Relaxed structures: R-3m SrSn2As2(0001) on P63/mmc Mg(0001)

4 cells of SrSn2As2(0001) on 7 of Mg(0001), with [2-1-10] along [5-4-10]; the film is strained by −1.7% and −1.7% in the plane and +2.0% along its normal. The learned potential PET-MAD placed the film on the substrate, for up to three pairs of terminations. DFT then relaxed up to 6 Å on each side of the interface, with the rest of the substrate held and the rest of the film rigid, and the same atoms of each slab alone.

The interface (16 As, 35 Mg, 16 Sn and 8 Sr atoms), relaxed in r2SCAN+rVV10:
75
Lattice="-1.5709 8.1625 0 -6.2835 -5.4417 0 0 0 43.2" pbc="T T F"
Mg -6.283 -1.814 7.111
Mg -3.142 -1.814 7.111
Mg -4.713 0.907 7.111
Mg -1.571 0.907 7.111
Mg -6.283 3.628 7.111
Mg -3.142 3.628 7.111
Mg -1.571 6.349 7.111
Mg -6.282 -3.629 9.728
Mg -4.711 -0.908 9.728
Mg -1.57 -0.908 9.728
Mg -6.282 1.813 9.728
Mg -3.14 1.813 9.728
Mg -4.711 4.534 9.728
Mg -1.57 4.534 9.728
Mg -6.284 -1.814 12.325
Mg -3.142 -1.814 12.325
Mg -4.713 0.907 12.325
Mg -1.571 0.907 12.325
Mg -6.284 3.628 12.325
Mg -3.142 3.628 12.325
Mg -1.571 6.349 12.325
Mg -6.314 -3.612 14.883
Mg -4.718 -0.892 14.926
Mg -1.575 -0.904 14.876
Mg -6.28 1.831 14.881
Mg -3.144 1.826 14.897
Mg -4.721 4.536 14.883
Mg -1.598 4.553 14.889
Mg -6.286 -1.812 17.511
Mg -3.137 -1.836 17.548
Mg -1.578 0.893 17.511
Mg -6.288 3.637 17.505
Mg -1.56 6.332 17.507
Mg -4.701 0.903 17.558
Mg -3.142 3.61 17.554
Sn -4.607 -0.949 20.337
Sn -5.413 3.119 20.324
Sn -1.453 1.756 20.375
Sn -2.24 5.911 20.375
As -3.038 3.607 21.679
As -5.4 -3.199 21.765
As -2.266 -0.495 21.795
As -6.161 0.879 21.786
Sr -6.97 -1.381 23.763
Sr -3.818 1.34 23.766
Sr -7.753 2.697 23.775
Sr -4.615 5.405 23.765
As -4.607 -0.922 25.756
As -1.466 1.799 25.756
As -5.393 3.159 25.756
As -2.251 5.88 25.756
Sn -5.39 -3.19 27.139
Sn -2.248 -0.469 27.139
Sn -6.175 0.891 27.139
Sn -3.033 3.612 27.139
Sn -6.962 -1.374 29.434
Sn -3.82 1.347 29.434
Sn -7.747 2.707 29.434
Sn -4.606 5.428 29.434
As -4.606 -0.921 30.824
As -1.464 1.8 30.824
As -5.391 3.16 30.824
As -2.249 5.881 30.824
Sr -5.393 -3.189 32.833
Sr -2.251 -0.468 32.833
Sr -6.179 0.892 32.833
Sr -3.037 3.613 32.833
As -6.964 -1.376 34.791
As -3.822 1.345 34.791
As -7.749 2.705 34.791
As -4.607 5.426 34.791
Sn -4.606 -0.923 36.207
Sn -1.464 1.798 36.207
Sn -5.391 3.158 36.207
Sn -2.249 5.879 36.207

The strained slab of R-3m SrSn2As2(0001) alone (16 As, 16 Sn and 8 Sr atoms), relaxed in r2SCAN+rVV10:
40
Lattice="-1.5709 8.1625 0 -6.2835 -5.4417 0 0 0 30.24" pbc="T T F"
Sn -4.614 -0.936 7.183
Sn -1.472 1.785 7.183
Sn -5.399 3.146 7.183
Sn -2.258 5.867 7.183
As -5.397 -3.197 8.599
As -2.256 -0.477 8.599
As -6.183 0.884 8.599
As -3.041 3.605 8.599
Sr -6.97 -1.39 10.586
Sr -3.829 1.331 10.586
Sr -7.756 2.691 10.586
Sr -4.614 5.412 10.586
As -4.612 -0.93 12.585
As -1.47 1.791 12.585
As -5.397 3.151 12.585
As -2.255 5.872 12.585
Sn -5.394 -3.198 13.968
Sn -2.252 -0.477 13.968
Sn -6.179 0.883 13.968
Sn -3.037 3.604 13.968
Sn -6.966 -1.382 16.263
Sn -3.824 1.339 16.263
Sn -7.751 2.699 16.263
Sn -4.609 5.42 16.263
As -4.609 -0.929 17.653
As -1.468 1.792 17.653
As -5.395 3.152 17.653
As -2.253 5.873 17.653
Sr -5.397 -3.197 19.662
Sr -2.255 -0.476 19.662
Sr -6.183 0.884 19.662
Sr -3.041 3.605 19.662
As -6.968 -1.384 21.62
As -3.826 1.337 21.62
As -7.753 2.697 21.62
As -4.611 5.418 21.62
Sn -4.61 -0.931 23.035
Sn -1.468 1.79 23.035
Sn -5.395 3.151 23.035
Sn -2.253 5.871 23.035
